Relaxed point defects in Sc3Hf11C13 (R-3m)

Each is one defect in a periodic cell, named by the atoms that it adds and removes. Nearby atoms may have rearranged, and its site needn't be the most stable one. Unless it was free, the lattice is the bulk crystal's, which may come from another functional.

O in place of one C atom (C77Hf66OSc18), relaxed in r2SCAN:
162
Lattice="9.8671 5.6968 0 -29.6014 -5.6968 0 -3.289 1.8989 18.7879" pbc="T T T"
C -21.358 -2.813 0
C -18.11 -2.814 0
C -14.801 -2.848 0
C -16.485 0 0
C -13.156 0 0
C -9.867 0 0
C -6.578 0 0
C -3.249 0 0
O 0 0 0
C -1.625 2.814 0
C 1.624 2.813 0
C 4.934 2.848 0
Sc -27.996 -4.77 1.296
Hf -23.014 -1.894 1.34
Sc -19.734 -1.853 1.296
Hf -16.452 -1.895 1.339
Sc -13.158 -1.831 1.281
Sc -14.739 0.917 1.283
Sc -11.569 0.914 1.282
Sc -8.164 0.913 1.283
Sc -4.994 0.917 1.281
Sc -1.604 0.926 1.298
Hf 0 3.788 1.34
Sc 3.291 3.866 1.282
C -23.02 -3.767 2.73
C -21.387 -0.953 2.703
C -18.081 -0.954 2.704
C -14.829 -0.962 2.73
C -11.486 -0.969 2.731
C -8.247 -0.968 2.73
C -6.582 1.93 2.73
C -0.001 1.908 2.703
C 4.963 4.735 2.731
Hf -19.734 0 4.009
Hf -13.156 0 4.016
Hf -6.578 0 4.016
Hf -24.616 -2.818 4.063
Hf -21.425 -2.825 4.066
Hf -18.043 -2.824 4.065
Hf -16.443 -0.052 4.065
Hf -9.867 -0.06 4.063
Hf -3.292 -0.052 4.065
Hf -4.985 2.878 4.063
Hf -1.6 2.877 4.065
Hf 1.601 2.877 4.066
C -23.02 -1.896 5.356
C -19.735 -1.906 5.362
C -16.45 -1.896 5.356
C -18.084 0.953 5.362
C -14.806 0.952 5.362
C -11.505 0.954 5.362
C -8.228 0.953 5.362
C -4.927 0.953 5.363
C -1.649 0.952 5.362
C -3.289 3.79 5.363
C 0 3.794 5.356
C 3.288 3.79 5.362
Hf -26.312 -3.797 6.7
Hf -21.371 -0.945 6.733
Hf -18.098 -0.945 6.733
Hf -14.793 -0.945 6.735
Hf -11.52 -0.945 6.736
Hf -13.156 1.89 6.736
Hf -9.868 1.899 6.7
Hf -6.578 1.89 6.735
Hf -3.29 1.899 6.701
Hf 0 1.89 6.733
Hf 1.652 4.752 6.736
Hf 4.926 4.752 6.736
C -19.734 0 8.048
C -13.156 0 8.047
C -6.579 0 8.047
C -24.665 -2.847 8.051
C -21.38 -2.848 8.052
C -16.445 -0.002 8.053
C -9.867 -0.003 8.051
C -8.221 2.849 8.053
C -4.935 2.849 8.051
C -1.643 2.849 8.052
C 1.643 2.849 8.052
C 6.578 5.695 8.052
Hf -23.023 -1.899 9.394
Hf -19.734 -1.898 9.393
Hf -16.445 -1.899 9.394
Hf -18.09 0.949 9.393
Hf -14.801 0.949 9.394
Hf -11.512 0.949 9.394
Hf -4.933 0.95 9.395
Hf -1.645 0.949 9.394
Hf -8.222 0.95 9.394
Hf -3.289 3.797 9.395
Hf 0 3.797 9.394
Hf 3.289 3.798 9.394
C -29.601 -3.796 10.735
C -24.667 -0.95 10.735
C -21.381 -0.95 10.735
C -18.088 -0.951 10.737
C -14.802 -0.951 10.735
C -16.445 1.899 10.74
C -13.156 1.902 10.736
C -9.867 1.899 10.74
C -6.578 1.901 10.735
C -3.289 1.899 10.74
C -1.643 4.747 10.735
C 1.642 4.746 10.736
Hf -27.949 -2.853 12.052
Hf -24.676 -2.853 12.052
Hf -23.023 0.009 12.055
Hf -19.733 -0.001 12.087
Hf -16.445 0.009 12.053
Hf -13.156 0 12.087
Hf -9.867 0.009 12.052
Hf -11.504 2.844 12.052
Hf -8.23 2.844 12.053
Hf -4.926 2.844 12.055
Hf -1.652 2.844 12.055
Hf 3.289 5.696 12.087
C -26.312 -1.891 13.425
C -23.023 -1.895 13.432
C -19.734 -1.891 13.425
C -21.374 0.947 13.426
C -18.097 0.946 13.425
C -14.796 0.946 13.426
C -11.518 0.945 13.425
C -8.217 0.947 13.426
C -4.94 0.946 13.426
C -6.574 3.795 13.432
C -3.289 3.805 13.426
C -0.003 3.795 13.432
Hf -24.624 -0.978 14.722
Hf -21.423 -0.978 14.722
Hf -18.038 -0.979 14.725
Hf -19.732 1.951 14.722
Hf -13.156 1.959 14.725
Hf -6.581 1.951 14.723
Hf -4.98 4.723 14.723
Hf -1.598 4.723 14.722
Hf 1.592 4.717 14.725
Hf -16.445 1.899 14.772
Hf -9.867 1.899 14.772
Hf -3.289 1.899 14.779
C -27.986 -2.836 16.057
C -23.023 -0.009 16.085
C -16.441 -0.031 16.057
C -14.776 2.867 16.057
C -11.537 2.867 16.057
C -8.194 2.861 16.057
C -4.942 2.853 16.084
C -1.637 2.852 16.085
C -0.004 5.666 16.057
Hf -23.024 -1.889 17.448
Hf -6.571 3.794 17.449
Hf -0.009 3.793 17.448
Sc -26.314 -1.967 17.506
Sc -21.419 0.973 17.49
Sc -18.03 0.981 17.506
Sc -14.86 0.986 17.505
Sc -11.454 0.985 17.506
Sc -8.284 0.982 17.505
Sc -9.865 3.73 17.506
Sc -3.289 3.752 17.492
Sc 4.973 6.669 17.492
